Relaxed crystal structures

RbYBeF6 (P21/m), relaxed in r2SCAN:
{"group": "P2_1/m", "cell": {"a": 6.436, "b": 5.837, "c": 7.468, "beta": 118.41}, "sites": [["Rb", "2e", 0.6345, 0.75, 0.2167], ["Y", "2e", 0.0704, 0.25, 0.1791], ["Be", "2e", 0.2671, 0.75, 0.535], ["F", "4f", 0.2084, 0.0015, 0.0298], ["F", "4f", 0.1442, 0.5359, 0.404], ["F", "2e", 0.5324, 0.75, 0.602], ["F", "2e", 0.2326, 0.75, 0.7278]]}

RbLuBeF6 (P21/m), relaxed in r2SCAN:
{"group": "P2_1/m", "cell": {"a": 6.407, "b": 5.751, "c": 7.39, "beta": 118.44}, "sites": [["Rb", "2e", 0.6331, 0.75, 0.2161], ["Lu", "2e", 0.0703, 0.25, 0.1776], ["Be", "2e", 0.2676, 0.75, 0.536], ["F", "4f", 0.2053, 0.0012, 0.0291], ["F", "4f", 0.1456, 0.5328, 0.4027], ["F", "2e", 0.5352, 0.75, 0.6084], ["F", "2e", 0.2288, 0.75, 0.7288]]}

RbSrAlF6 (F-43m), relaxed in r2SCAN:
{"group": "F-43m", "cell": {"a": 7.951}, "sites": [["Rb", "4c", 0.25, 0.25, 0.25], ["Sr", "4d", 0.75, 0.75, 0.75], ["Al", "4a", 0, 0, 0], ["F", "24f", 0.2262, 0, 0]]}

RbBaAlF6 (P63mc), relaxed in r2SCAN:
{"group": "P6_3mc", "cell": {"a": 5.749, "c": 9.247}, "sites": [["Rb", "2a", 0, 0, 0.11], ["Ba", "2b", "1/3", "2/3", 0.8769], ["Al", "2b", "1/3", "2/3", 0.2616], ["F", "6c", 0.1818, -0.1818, 0.3685], ["F", "6c", 0.4808, -0.4808, 0.1467]]}
